Relaxed structures: In0.1875Ga0.8125Sb/In0.25Al0.75Sb on InAs0.875Sb0.125(001)

Each layer is strained to the substrate's lattice, and an alloy is one quasirandom cell.

Bulk In0.1875Ga0.8125Sb, strained in its (001) plane (In0.1875Ga0.8125Sb), relaxed in r2SCAN+rVV10:
{"group": "Pmm2", "cell": {"a": 8.685, "b": 8.685, "c": 12.468}, "sites": [["Ga", "1b", 0, 0.5, 0.0617], ["Ga", "1c", 0.5, 0, 0.063], ["Ga", "1c", 0.5, 0, 0.5635], ["Ga", "1d", 0.5, 0.5, 0.0625], ["Ga", "1d", 0.5, 0.5, 0.5629], ["Ga", "4i", 0.2555, 0.2518, 0.8147], ["Ga", "4i", 0.2563, 0.2523, 0.3104], ["In", "1a", 0, 0, 0.0626], ["In", "1a", 0, 0, 0.5624], ["In", "1b", 0, 0.5, 0.5623], ["Sb", "2e", 0.2596, 0, 0.694], ["Sb", "2e", 0.2616, 0, 0.1919], ["Sb", "2f", 0.2518, 0.5, 0.1851], ["Sb", "2f", 0.2613, 0.5, 0.692], ["Sb", "2g", 0, 0.25, 0.4239], ["Sb", "2g", 0, 0.2596, 0.9313], ["Sb", "2h", 0.5, 0.2499, 0.9415], ["Sb", "2h", 0.5, 0.2515, 0.4398]]}

Bulk In0.25Al0.75Sb, strained in its (001) plane (12 Al, 4 In and 16 Sb atoms), relaxed in r2SCAN+rVV10:
32
Lattice="8.6847 0 0 0 8.6847 0 0 0 12.7228" pbc="T T T"
Al 4.386 4.359 0.774
Al 8.636 4.363 0.773
Al 4.395 8.666 0.773
In 8.635 8.665 0.774
Sb 2.167 4.343 2.229
Sb 2.256 -0.001 2.308
Sb 6.512 4.354 2.407
Sb 6.43 8.677 2.486
In 2.181 2.193 3.999
Al 6.501 2.189 4
In 2.182 6.492 4
Al 6.502 6.498 3.996
Sb 8.602 2.172 5.64
Sb 4.436 6.504 5.641
Sb 8.592 6.513 5.622
Sb 4.424 2.18 5.659
Al 4.379 4.353 7.178
Al 8.643 4.353 7.177
Al 4.381 8.673 7.181
Al 8.646 8.674 7.178
Sb 2.178 4.424 8.655
Sb 2.172 8.603 8.674
Sb 6.513 0 8.786
Sb 6.501 4.342 8.767
In 2.192 2.181 10.318
Al 6.496 2.183 10.316
Al 2.19 6.501 10.313
Al 6.5 6.502 10.317
Sb 8.678 6.43 11.827
Sb 8.591 2.255 11.907
Sb 4.357 6.513 11.904
Sb 4.44 2.169 11.984

A superlattice of the two layers (17 Al, 20 Ga, 11 In and 48 Sb atoms), relaxed in r2SCAN:
96
Lattice="8.6847 0 0 0 8.6847 0 0 0 37.7858" pbc="T T T"
Ga 4.376 0.005 0.77
In 8.664 0.006 0.807
Ga 4.369 4.339 0.814
Ga 8.655 4.339 0.822
Sb 2.19 4.339 2.313
Sb 2.287 0.004 2.371
Sb 6.407 0.002 2.434
Sb 6.493 4.341 2.376
Ga 2.233 2.185 3.873
Ga 6.459 2.186 3.917
Ga 2.233 6.499 3.866
Ga 6.459 6.499 3.914
Sb 0.013 2.168 5.308
Sb 0.014 6.516 5.304
Sb 4.335 2.182 5.51
Sb 4.334 6.503 5.507
Ga 4.339 -0.001 7.048
In 0.008 4.343 7.031
Ga 4.339 4.343 7.04
In 0.008 8.684 7.034
Sb 6.415 4.343 8.647
Sb 2.258 -0.001 8.674
Sb 6.431 -0.001 8.667
Sb 2.274 4.342 8.655
Ga 2.224 2.183 10.177
Ga 6.463 2.183 10.178
Ga 2.224 6.501 10.178
Ga 6.463 6.501 10.178
Sb 0.004 2.252 11.624
Sb 0.004 6.432 11.623
Sb 4.34 2.16 11.768
Sb 4.34 6.524 11.768
Ga 0.008 4.343 13.241
Ga 4.336 -0.001 13.31
Ga 4.336 4.342 13.26
In 0.01 8.684 13.261
Sb 2.181 4.343 14.795
Sb 6.506 4.343 14.761
Sb 2.249 8.683 14.919
Sb 6.439 8.684 14.886
Ga 6.485 2.208 16.332
Ga 6.485 6.476 16.335
Ga 2.203 2.208 16.381
Ga 2.203 6.476 16.386
Sb 8.663 2.255 17.824
Sb 8.661 6.429 17.831
Sb 4.369 2.198 17.929
Sb 4.371 6.486 17.936
Al 4.388 0.003 19.454
In 8.639 0.003 19.457
Al 4.379 4.338 19.506
Al 8.64 4.338 19.458
Sb 2.154 4.34 20.938
Sb 2.256 0.001 20.998
Sb 6.522 4.331 21.102
Sb 6.428 0.011 21.163
In 2.177 2.187 22.698
Al 6.503 2.185 22.705
In 2.178 6.497 22.694
Al 6.504 6.501 22.662
Sb 8.601 2.17 24.338
Sb 4.443 6.503 24.318
Sb 8.582 6.514 24.304
Sb 4.422 2.18 24.352
Al 4.378 4.356 25.863
Al 8.641 4.357 25.863
Al 4.38 8.669 25.862
Al 8.643 8.67 25.862
Sb 2.176 4.425 27.34
Sb 2.169 8.601 27.35
Sb 6.499 4.343 27.452
Sb 6.512 8.684 27.462
In 2.186 2.176 28.999
Al 6.496 2.177 28.992
Al 2.186 6.506 28.99
Al 6.499 6.507 28.993
Sb 8.674 6.437 30.504
Sb 8.584 2.25 30.589
Sb 4.355 6.526 30.571
Sb 4.441 2.156 30.655
Al 4.384 4.362 32.132
Al 8.628 4.367 32.165
Al 4.395 8.662 32.186
In 8.629 8.662 32.189
Sb 2.178 4.346 33.585
Sb 2.255 8.683 33.72
Sb 6.486 4.366 33.779
Sb 6.426 8.668 33.912
In 2.199 2.22 35.378
Al 6.483 2.216 35.378
In 2.201 6.467 35.384
Al 6.483 6.474 35.416
Sb 8.6 2.269 36.97
Sb 8.609 6.418 36.986
Sb 4.426 2.195 37.056
Sb 4.418 6.492 37.073
